Relaxed surfaces of IrNi16LiO18 (Cm)

Miller indices refer to the conventional cell with roughly a = 5.1 Å, b = 8.9 Å, c = 14.5 Å, beta = 90.0°. A slab's termination, or an adsorbate's site, needn't be the most stable one. Unless it was free, the lattice is the bulk crystal's, which may come from another functional.

A (134) slab with H2O added as an adsorbate (2 H, 4 Ir, 4 Li, 64 Ni and 73 O atoms, net moment 2 μB), relaxed in r2SCAN+U with the first 36 atoms held:
147
Lattice="8.8982 0 0 -0.0066 17.7902 0 0 0 20.7363" pbc="T T F"
Ir 4.444 1.501 5.845
O 0.076 0.08 6.024
O 3.009 0.05 6.023
O 5.873 0.108 5.998
Ni 1.475 1.535 6.026
Ni 7.445 1.499 6.019
O 2.984 2.986 6.023
O 5.895 2.966 6.02
O 8.885 3 6.03
Ni 1.459 4.524 6.047
Ni 7.429 4.519 6.048
O 2.954 5.942 6.027
O 5.934 5.936 6.027
O 8.893 5.947 6.028
Ni 1.479 7.465 6.049
Ni 4.444 7.466 6.049
Ni 7.41 7.463 6.049
O 2.963 8.899 6.019
O 5.927 8.894 6.022
O 8.894 8.895 6.022
Ni 1.477 10.402 6.045
Ni 4.449 10.402 6.045
Ni 7.412 10.4 6.043
O 5.935 11.844 6.011
O 8.891 11.843 6.012
O 2.963 11.858 6.013
Ni 7.413 13.333 6.025
O 0.051 14.768 6.018
O 5.879 14.778 6.014
O 2.963 14.852 5.954
Li 7.436 16.108 6.013
Ni 1.473 16.202 6.016
Ni 4.449 16.197 6.042
Ni 4.443 4.543 6.054
Ni 1.496 13.332 6.051
Ni 4.434 13.332 6.05
Ni 5.929 17.777 8.049
Ir 8.895 0.001 8.077
O 1.479 1.49 8.09
O 7.411 1.499 8.083
Ni 2.976 2.997 8.11
Ni 5.907 2.993 8.105
Ni 8.891 3.013 8.098
O 1.485 4.444 8.091
O 4.442 4.448 8.095
O 7.396 4.443 8.09
Ni 2.958 5.956 8.103
Ni 5.926 5.955 8.102
Ni 8.891 5.955 8.103
O 1.476 7.402 8.098
O 4.442 7.402 8.096
O 7.41 7.4 8.095
Ni 2.96 8.913 8.099
Ni 5.926 8.909 8.099
Ni 8.893 8.91 8.099
O 1.477 10.359 8.09
O 4.445 10.358 8.091
O 7.409 10.365 8.096
Ni 2.963 11.874 8.104
Ni 5.934 11.866 8.11
Ni 8.887 11.863 8.107
O 1.446 13.324 8.119
O 4.472 13.311 8.116
O 7.418 13.349 8.065
Li 2.978 14.704 8.063
Ni -0.005 14.755 8.052
Ni 5.925 14.755 8.064
O 7.443 16.311 8.147
O 1.441 16.352 8.078
O 4.491 16.355 8.08
Ni 2.982 17.766 8.074
O 4.437 1.502 8.176
O 2.961 0.018 10.209
O 5.907 0.014 10.195
O 8.88 0.033 10.191
Ni 1.47 1.516 10.22
Ni 4.439 1.517 10.224
Ni 7.403 1.516 10.218
O 2.95 2.971 10.193
O 5.927 2.971 10.191
O 8.887 2.965 10.184
Ni 1.474 4.464 10.205
Ni 4.439 4.465 10.209
Ni 7.404 4.464 10.205
O 2.957 5.915 10.183
O 5.922 5.915 10.185
O 8.889 5.913 10.182
Ni 1.475 7.42 10.202
Ni 4.441 7.419 10.202
Ni 7.406 7.417 10.198
O 2.959 8.868 10.183
O 5.931 8.865 10.173
O 8.882 8.865 10.174
Ni 1.482 10.375 10.21
Ni 4.436 10.375 10.208
Ni 7.407 10.387 10.194
O 0.014 11.821 10.187
O 2.958 11.844 10.154
O 5.906 11.819 10.194
Li 7.409 13.205 10.165
Ni 1.48 13.275 10.191
Ni 4.438 13.279 10.213
O 5.884 14.857 10.194
Ni 1.498 16.284 10.2
Ir 4.428 16.294 10.186
Ni 7.4 16.268 10.198
O 2.973 14.837 10.301
O 0.046 14.889 10.327
Ni 2.956 5.932 12.249
Ni 8.89 5.931 12.249
Ni 2.956 8.901 12.249
Ni 5.922 8.871 12.24
Ni 8.888 8.869 12.24
Li 2.98 11.682 12.168
Ni 0.003 11.771 12.226
Ni 5.897 11.788 12.227
Ni 5.948 14.732 12.24
O 4.426 16.342 12.249
Ni 2.941 0.016 12.286
Ni 5.913 0.025 12.273
Ni 8.877 0.022 12.267
O 1.468 1.491 12.275
O 4.432 1.487 12.291
O 7.399 1.491 12.273
Ni 2.954 2.978 12.261
Ni 5.918 2.979 12.261
Ni 8.885 2.981 12.257
O 1.47 4.43 12.269
O 4.439 4.43 12.271
O 7.405 4.434 12.269
Ni 5.921 5.931 12.25
O 1.478 7.365 12.263
O 4.434 7.366 12.264
O 7.406 7.376 12.266
O 1.427 10.273 12.264
O 4.487 10.277 12.264
O 7.397 10.348 12.258
O 1.383 13.331 12.258
O 4.538 13.334 12.316
Ni 2.951 14.728 12.341
Ir 8.852 14.783 12.335
O 7.373 16.344 12.255
O 1.421 16.357 12.255
O 7.444 13.317 12.404
H 3.85 13.697 14.062
O 3.184 14.337 14.403
H 2.402 13.805 14.598

A (134) slab with H2O added as an adsorbate (2 H, 4 Ir, 4 Li, 64 Ni and 73 O atoms), relaxed in r2SCAN+U with the first 36 atoms held:
147
Lattice="8.8982 0 0 -0.0066 17.7902 0 0 0 20.7363" pbc="T T F"
O 7.46 13.336 5.845
Ir 8.863 14.775 5.946
Ni 2.94 0.008 5.962
Ni 5.916 0.016 5.968
Ni 8.879 0.006 5.981
O 1.468 1.479 5.966
O 4.433 1.48 5.952
O 7.402 1.483 5.965
Ni 2.955 2.976 5.977
Ni 5.919 2.977 5.977
Ni 8.886 2.978 5.977
O 1.472 4.429 5.967
O 4.44 4.429 5.967
O 7.405 4.434 5.966
Ni 2.957 5.94 5.984
Ni 5.921 5.938 5.984
Ni 8.89 5.937 5.984
O 1.478 7.37 5.972
O 4.435 7.371 5.972
O 7.406 7.383 5.968
Ni 2.956 8.919 5.985
Ni 5.922 8.885 5.992
Ni 8.889 8.881 5.992
O 1.426 10.282 5.974
O 4.488 10.287 5.974
O 7.395 10.366 5.983
Li 2.993 11.743 6.041
Ni 0.013 11.776 6.011
Ni 5.878 11.803 6.019
O 1.419 13.349 6.018
O 4.51 13.355 5.988
Ni 2.975 14.673 5.983
Ni 5.931 14.725 6.007
O 1.436 16.323 6.017
O 4.41 16.328 5.978
O 7.373 16.331 6.001
O 0.056 14.9 7.948
O 2.978 0.037 8.048
Ni 1.47 1.519 8.026
Ni 4.44 1.526 8.02
Ni 7.407 1.519 8.028
Ni 1.475 4.469 8.03
Ni 4.442 4.471 8.031
Ni 7.407 4.467 8.033
O 5.926 5.915 8.05
O 8.89 5.915 8.049
Ni 1.476 7.423 8.032
Ni 4.443 7.422 8.033
Ni 7.408 7.421 8.036
Ni 1.485 10.377 8.025
Ni 4.437 10.376 8.028
Ni 7.409 10.388 8.041
O 0.017 11.823 8.048
O 5.911 11.818 8.046
O 2.985 14.844 7.99
O 5.894 0.035 8.06
O 8.88 0.038 8.054
O 2.962 2.962 8.052
O 5.919 2.96 8.062
O 8.888 2.967 8.054
O 2.959 5.915 8.051
O 2.96 8.869 8.05
O 5.933 8.866 8.06
O 8.884 8.867 8.059
O 2.96 11.841 8.09
Li 7.413 13.199 8.077
Ni 1.485 13.267 8.07
Ni 4.445 13.275 8.051
O 5.89 14.867 8.056
Ni 1.507 16.289 8.063
Ir 4.434 16.301 8.06
Ni 7.402 16.271 8.054
Ni 2.963 3.023 10.137
O 1.479 4.461 10.137
O 4.454 4.454 10.14
O 7.407 4.45 10.144
Ni 2.961 5.962 10.137
Ni 5.931 5.96 10.14
Ni 8.895 5.962 10.136
O 1.479 7.406 10.136
O 4.445 7.403 10.138
O 7.412 7.402 10.141
Ni -0.003 8.909 10.137
Ni 2.963 8.912 10.136
Ni 5.928 8.908 10.137
O 1.478 10.356 10.141
O 4.449 10.354 10.141
O 7.412 10.362 10.136
Ni 2.965 11.865 10.133
Ni 5.939 11.861 10.126
Ni 8.888 11.858 10.128
O 1.448 13.318 10.119
O 4.476 13.307 10.123
O 7.447 16.317 10.098
Ir 0.004 0.006 10.172
O 1.481 1.495 10.152
O 7.412 1.502 10.166
Ni 0 3.018 10.154
Ni 5.927 3.013 10.155
O 7.422 13.346 10.163
Li 2.979 14.69 10.179
Ni -0.002 14.754 10.185
Ni 5.93 14.751 10.172
O 1.443 16.352 10.158
O 4.51 16.368 10.153
Ni 2.978 17.757 10.182
Ni 5.952 17.772 10.221
O 4.426 1.525 10.257
O 3.013 0 12.212
O 0.105 0.079 12.231
Ni 1.511 1.53 12.226
Ni 7.478 1.492 12.231
O 0.004 3.012 12.228
O 2.961 3.029 12.195
Ni 1.469 4.523 12.195
Ni 4.444 4.541 12.185
Ni 7.439 4.522 12.196
O 5.937 5.946 12.222
O 0 5.956 12.217
O 2.96 5.956 12.217
Ni 1.482 7.466 12.188
Ni 4.447 7.465 12.189
Ni 7.413 7.463 12.191
O -0.002 8.897 12.217
O 2.964 8.901 12.217
O 5.929 8.895 12.218
Ni 1.478 10.402 12.185
Ni 4.45 10.402 12.185
Ni 7.414 10.401 12.187
O 5.937 11.84 12.215
O 8.892 11.842 12.216
O 2.963 11.851 12.21
Ni 1.5 13.333 12.172
Ni 4.434 13.33 12.172
Ni 7.415 13.337 12.198
O 0.055 14.766 12.213
O 5.882 14.763 12.213
Li 7.425 16.118 12.191
Ni 1.491 16.205 12.218
Ni 4.444 16.19 12.2
O 5.931 0.078 12.296
Ir 4.47 1.506 12.322
O 5.951 2.999 12.258
O 2.964 14.827 12.277
H 5.379 0.623 14.401
O 4.751 1.371 14.42
H 5.29 2.148 14.629

A (134) slab with H2O added as an adsorbate (2 H, 4 Ir, 4 Li, 64 Ni and 73 O atoms, net moment 2 μB), relaxed in r2SCAN+U with the first 36 atoms held:
147
Lattice="8.8982 0 0 -0.0066 17.7902 0 0 0 20.7363" pbc="T T F"
Ir 4.444 1.501 5.845
O 0.076 0.08 6.024
O 3.009 0.05 6.023
O 5.873 0.108 5.998
Ni 1.475 1.535 6.026
Ni 7.445 1.499 6.019
O 2.984 2.986 6.023
O 5.895 2.966 6.02
O 8.885 3 6.03
Ni 1.459 4.524 6.047
Ni 7.429 4.519 6.048
O 2.954 5.942 6.027
O 5.934 5.936 6.027
O 8.893 5.947 6.028
Ni 1.479 7.465 6.049
Ni 4.444 7.466 6.049
Ni 7.41 7.463 6.049
O 2.963 8.899 6.019
O 5.927 8.894 6.022
O 8.894 8.895 6.022
Ni 1.477 10.402 6.045
Ni 4.449 10.402 6.045
Ni 7.412 10.4 6.043
O 5.935 11.844 6.011
O 8.891 11.843 6.012
O 2.963 11.858 6.013
Ni 7.413 13.333 6.025
O 0.051 14.768 6.018
O 5.879 14.778 6.014
O 2.963 14.852 5.954
Li 7.436 16.108 6.013
Ni 1.473 16.202 6.016
Ni 4.449 16.197 6.042
Ni 4.443 4.543 6.054
Ni 1.496 13.332 6.051
Ni 4.434 13.332 6.05
Ni 5.927 17.779 8.047
Ir 8.892 0.002 8.075
O 1.477 1.49 8.093
O 7.408 1.5 8.087
Ni 2.975 2.995 8.106
Ni 5.905 2.99 8.102
Ni 8.889 3.011 8.096
O 1.484 4.445 8.092
O 4.441 4.45 8.097
O 7.395 4.444 8.092
Ni 2.957 5.955 8.102
Ni 5.926 5.954 8.101
Ni 8.891 5.954 8.102
O 1.476 7.404 8.099
O 4.443 7.404 8.097
O 7.41 7.402 8.097
Ni 2.961 8.913 8.098
Ni 5.927 8.91 8.1
Ni 8.892 8.91 8.1
O 1.476 10.359 8.095
O 4.448 10.36 8.096
O 7.411 10.368 8.102
Ni 2.963 11.876 8.104
Ni 5.935 11.865 8.109
Ni 8.89 11.861 8.103
O 1.451 13.309 8.112
O 4.478 13.308 8.112
O 7.412 13.339 8.052
Li 2.974 14.698 8.051
Ni 0 14.764 8.068
Ni 5.927 14.76 8.056
O 7.425 16.325 8.141
O 1.45 16.364 8.065
O 4.494 16.353 8.09
Ni 2.982 17.767 8.068
O 4.434 1.503 8.183
Li 7.458 13.269 10.029
O 2.953 0.005 10.214
O 5.897 0.011 10.212
O 8.871 0.033 10.196
Ni 1.464 1.51 10.216
Ni 4.434 1.514 10.224
Ni 7.399 1.512 10.216
O 2.945 2.968 10.196
O 5.925 2.97 10.194
O 8.884 2.963 10.186
Ni 1.473 4.461 10.204
Ni 4.437 4.462 10.207
Ni 7.403 4.462 10.203
O 2.957 5.915 10.184
O 5.922 5.916 10.186
O 8.888 5.914 10.183
Ni 1.475 7.419 10.2
Ni 4.442 7.42 10.2
Ni 7.407 7.418 10.197
O 2.961 8.871 10.183
O 5.933 8.872 10.178
O 8.883 8.87 10.179
Ni 1.487 10.378 10.207
Ni 4.437 10.382 10.207
Ni 7.408 10.397 10.205
O 0.004 11.833 10.215
O 2.955 11.846 10.16
O 5.925 11.84 10.219
Ni 1.462 13.286 10.183
Ni 4.445 13.28 10.2
O 0.03 14.851 10.224
O 5.889 14.854 10.204
Ni 1.474 16.259 10.17
Ir 4.424 16.293 10.182
Ni 7.409 16.251 10.194
O 2.977 14.832 10.257
Ni 2.956 5.928 12.248
Ni 5.92 5.928 12.249
Ni 8.889 5.925 12.247
Ni 2.961 8.892 12.247
Ni 5.927 8.866 12.241
Ni 8.889 8.859 12.241
Ni 0.071 11.733 12.24
Li 2.993 11.725 12.204
Ni 5.842 11.767 12.243
O 1.408 16.304 12.221
Ni 2.927 0.019 12.278
Ni 5.912 0.037 12.28
Ni 8.865 0.007 12.268
O 1.461 1.472 12.274
O 4.423 1.482 12.295
O 7.397 1.489 12.275
Ni 2.949 2.974 12.261
Ni 5.915 2.979 12.26
Ni 8.882 2.975 12.256
O 1.468 4.424 12.269
O 4.437 4.428 12.27
O 7.403 4.432 12.269
O 1.479 7.363 12.262
O 4.436 7.367 12.263
O 7.406 7.377 12.266
O 1.438 10.263 12.265
O 4.485 10.273 12.263
O 7.406 10.363 12.273
O 1.399 13.353 12.269
O 4.515 13.377 12.281
Ni 2.951 14.68 12.263
Ni 5.874 14.821 12.257
O 4.392 16.333 12.26
O 7.351 16.331 12.26
Ir 8.859 14.802 12.376
O 7.392 13.279 12.669
H 7.52 13.393 13.644
O 8.665 14.685 14.361
H 0.587 14.345 14.735

A (134) slab with H2O added as an adsorbate (2 H, 4 Ir, 4 Li, 64 Ni and 73 O atoms, net moment 2 μB), relaxed in r2SCAN+U with the first 36 atoms held:
147
Lattice="8.8982 0 0 -0.0066 17.7902 0 0 0 20.7363" pbc="T T F"
Ir 4.444 1.501 5.845
O 0.076 0.08 6.024
O 3.009 0.05 6.023
O 5.873 0.108 5.998
Ni 1.475 1.535 6.026
Ni 7.445 1.499 6.019
O 2.984 2.986 6.023
O 5.895 2.966 6.02
O 8.885 3 6.03
Ni 1.459 4.524 6.047
Ni 7.429 4.519 6.048
O 2.954 5.942 6.027
O 5.934 5.936 6.027
O 8.893 5.947 6.028
Ni 1.479 7.465 6.049
Ni 4.444 7.466 6.049
Ni 7.41 7.463 6.049
O 2.963 8.899 6.019
O 5.927 8.894 6.022
O 8.894 8.895 6.022
Ni 1.477 10.402 6.045
Ni 4.449 10.402 6.045
Ni 7.412 10.4 6.043
O 5.935 11.844 6.011
O 8.891 11.843 6.012
O 2.963 11.858 6.013
Ni 7.413 13.333 6.025
O 0.051 14.768 6.018
O 5.879 14.778 6.014
O 2.963 14.852 5.954
Li 7.436 16.108 6.013
Ni 1.473 16.202 6.016
Ni 4.449 16.197 6.042
Ni 4.443 4.543 6.054
Ni 1.496 13.332 6.051
Ni 4.434 13.332 6.05
Ni 5.93 17.778 8.049
Ir 8.895 0.003 8.076
O 1.48 1.491 8.091
O 7.409 1.5 8.084
Ni 2.976 2.997 8.11
Ni 5.907 2.993 8.106
Ni 8.89 3.013 8.098
O 1.485 4.444 8.091
O 4.442 4.448 8.095
O 7.396 4.443 8.091
Ni 2.958 5.956 8.103
Ni 5.926 5.955 8.102
Ni 8.891 5.955 8.103
O 1.476 7.402 8.098
O 4.442 7.402 8.096
O 7.409 7.4 8.095
Ni 2.96 8.913 8.099
Ni 5.925 8.91 8.099
Ni 8.893 8.91 8.1
O 1.476 10.358 8.092
O 4.445 10.358 8.092
O 7.41 10.364 8.097
Ni 2.961 11.874 8.102
Ni 5.936 11.865 8.108
Ni 8.886 11.863 8.106
O 1.446 13.318 8.117
O 4.474 13.308 8.108
O 7.416 13.344 8.061
Li 2.974 14.697 8.056
Ni -0.004 14.761 8.064
Ni 5.928 14.755 8.06
O 7.435 16.32 8.14
O 1.446 16.36 8.07
O 4.493 16.358 8.084
Ni 2.982 17.767 8.072
O 4.437 1.504 8.176
Li 7.431 13.232 10.145
O 2.961 0.013 10.206
O 5.901 0.011 10.203
O 8.879 0.037 10.192
Ni 1.469 1.514 10.219
Ni 4.438 1.515 10.224
Ni 7.403 1.513 10.218
O 2.949 2.969 10.195
O 5.927 2.969 10.193
O 8.887 2.964 10.185
Ni 1.474 4.463 10.206
Ni 4.439 4.464 10.209
Ni 7.404 4.463 10.205
O 2.957 5.914 10.184
O 5.922 5.914 10.186
O 8.889 5.913 10.182
Ni 1.475 7.421 10.202
Ni 4.44 7.421 10.202
Ni 7.406 7.418 10.198
O 2.958 8.87 10.185
O 5.931 8.866 10.174
O 8.882 8.867 10.176
Ni 1.484 10.379 10.212
Ni 4.434 10.379 10.209
Ni 7.405 10.39 10.195
O 0.013 11.826 10.197
O 2.952 11.846 10.152
O 5.911 11.821 10.196
Ni 1.468 13.279 10.187
Ni 4.442 13.274 10.192
O 5.887 14.856 10.187
Ni 1.488 16.273 10.184
Ir 4.428 16.291 10.181
Ni 7.405 16.259 10.192
O 2.975 14.835 10.253
O 0.037 14.878 10.293
Ni 2.956 5.933 12.249
Ni 5.92 5.931 12.249
Ni 8.89 5.929 12.248
Ni 2.956 8.907 12.249
Ni 5.921 8.874 12.24
Ni 8.887 8.866 12.24
Li 3.003 11.73 12.199
Ni 0.01 11.757 12.224
Ni 5.884 11.798 12.226
Ni 5.929 14.733 12.235
O 1.444 16.329 12.24
Ni 2.94 0.014 12.277
Ni 5.918 0.019 12.274
Ni 8.879 0.006 12.262
O 1.467 1.481 12.275
O 4.432 1.48 12.293
O 7.401 1.484 12.274
Ni 2.953 2.975 12.261
Ni 5.919 2.976 12.26
Ni 8.885 2.975 12.256
O 1.47 4.426 12.27
O 4.439 4.427 12.271
O 7.405 4.431 12.27
O 1.478 7.365 12.263
O 4.434 7.368 12.264
O 7.405 7.375 12.267
O 1.423 10.275 12.267
O 4.488 10.282 12.264
O 7.397 10.35 12.261
O 1.413 13.348 12.285
O 4.503 13.36 12.268
Ni 2.971 14.687 12.259
Ir 8.864 14.784 12.35
O 4.413 16.323 12.257
O 7.371 16.336 12.25
O 7.422 13.291 12.492
H 7.993 13.734 14.201
O 8.685 14.41 14.436
H 0.58 13.894 14.641

A (134) slab (4 Ir, 4 Li, 64 Ni and 72 O atoms, net moment 2 μB), relaxed in r2SCAN+U with the first 36 atoms held:
144
Lattice="8.8982 0 0 -0.0066 17.7902 0 0 0 20.7363" pbc="T T F"
Ir 4.444 1.501 5.845
O 0.076 0.08 6.024
O 3.009 0.05 6.023
O 5.873 0.108 5.998
Ni 1.475 1.535 6.026
Ni 7.445 1.499 6.019
O 2.984 2.986 6.023
O 5.895 2.966 6.02
O 8.885 3 6.03
Ni 1.459 4.524 6.047
Ni 7.429 4.519 6.048
O 2.954 5.942 6.027
O 5.934 5.936 6.027
O 8.893 5.947 6.028
Ni 1.479 7.465 6.049
Ni 4.444 7.466 6.049
Ni 7.41 7.463 6.049
O 2.963 8.899 6.019
O 5.927 8.894 6.022
O 8.894 8.895 6.022
Ni 1.477 10.402 6.045
Ni 4.449 10.402 6.045
Ni 7.412 10.4 6.043
O 5.935 11.844 6.011
O 8.891 11.843 6.012
O 2.963 11.858 6.013
Ni 7.413 13.333 6.025
O 0.051 14.768 6.018
O 5.879 14.778 6.014
O 2.963 14.852 5.954
Li 7.436 16.108 6.013
Ni 1.473 16.202 6.016
Ni 4.449 16.197 6.042
Ni 4.443 4.543 6.054
Ni 1.496 13.332 6.051
Ni 4.434 13.332 6.05
Ni 8.891 14.755 8.05
Ni 5.93 17.779 8.05
Ir 8.895 0.002 8.077
O 1.479 1.49 8.09
O 7.41 1.499 8.084
Ni 2.976 2.998 8.11
Ni 5.907 2.993 8.106
Ni 8.89 3.014 8.098
O 1.485 4.443 8.091
O 4.442 4.448 8.095
O 7.396 4.442 8.09
Ni 2.957 5.957 8.103
Ni 5.926 5.956 8.103
Ni 8.891 5.956 8.103
O 1.476 7.402 8.098
O 4.441 7.401 8.096
O 7.409 7.4 8.095
Ni 2.96 8.913 8.1
Ni 5.925 8.909 8.1
Ni 8.893 8.91 8.1
O 1.476 10.358 8.09
O 4.445 10.357 8.09
O 7.409 10.364 8.096
Ni 2.962 11.871 8.101
Ni 5.935 11.864 8.108
Ni 8.885 11.861 8.107
O 1.443 13.322 8.115
O 4.473 13.309 8.108
O 7.419 13.348 8.064
Li 2.976 14.7 8.058
Ni 5.927 14.754 8.062
O 7.444 16.313 8.148
O 1.44 16.354 8.076
O 4.494 16.36 8.084
Ni 2.981 17.767 8.072
O 4.437 1.502 8.176
O 2.955 11.843 10.147
O 2.959 0.016 10.206
O 5.905 0.011 10.202
O 8.881 0.031 10.194
Ni 1.47 1.517 10.22
Ni 4.439 1.517 10.225
Ni 7.403 1.515 10.219
O 2.95 2.969 10.194
O 5.928 2.969 10.192
O 8.886 2.963 10.185
Ni 1.474 4.465 10.206
Ni 4.439 4.465 10.21
Ni 7.404 4.465 10.205
O 2.957 5.914 10.184
O 5.922 5.914 10.186
O 8.889 5.912 10.182
Ni 1.474 7.422 10.203
Ni 4.44 7.421 10.203
Ni 7.406 7.419 10.199
O 2.957 8.869 10.185
O 5.93 8.865 10.174
O 8.881 8.866 10.175
Ni 1.483 10.378 10.214
Ni 4.433 10.377 10.209
Ni 7.406 10.388 10.196
O 0.015 11.822 10.19
O 5.906 11.816 10.192
Li 7.409 13.202 10.177
Ni 1.478 13.27 10.181
Ni 4.441 13.275 10.194
O 5.887 14.863 10.186
Ni 1.495 16.284 10.195
Ir 4.428 16.294 10.183
Ni 7.4 16.267 10.2
O 2.971 14.843 10.258
O 0.044 14.89 10.329
Ni 2.955 5.936 12.25
Ni 8.889 5.933 12.249
Ni 5.921 8.876 12.241
Ni 8.885 8.874 12.242
Li 2.997 11.727 12.212
Ni 0.004 11.774 12.23
Ni 5.881 11.797 12.226
O 1.409 13.353 12.247
Ni 5.935 14.719 12.237
Ni 2.941 0.014 12.281
Ni 5.914 0.019 12.275
Ni 8.879 0.013 12.267
O 1.467 1.485 12.275
O 4.433 1.481 12.292
O 7.4 1.485 12.274
Ni 2.953 2.978 12.262
Ni 5.919 2.978 12.261
Ni 8.885 2.979 12.257
O 1.47 4.428 12.269
O 4.439 4.428 12.271
O 7.404 4.432 12.269
Ni 5.92 5.934 12.25
O 1.476 7.367 12.263
O 4.433 7.368 12.264
O 7.405 7.378 12.266
Ni 2.954 8.911 12.252
O 1.422 10.279 12.265
O 4.487 10.282 12.263
O 7.393 10.356 12.258
O 4.501 13.354 12.261
Ni 2.968 14.682 12.268
Ir 8.857 14.78 12.331
O 1.442 16.337 12.257
O 4.412 16.325 12.257
O 7.374 16.341 12.26
O 7.437 13.315 12.384
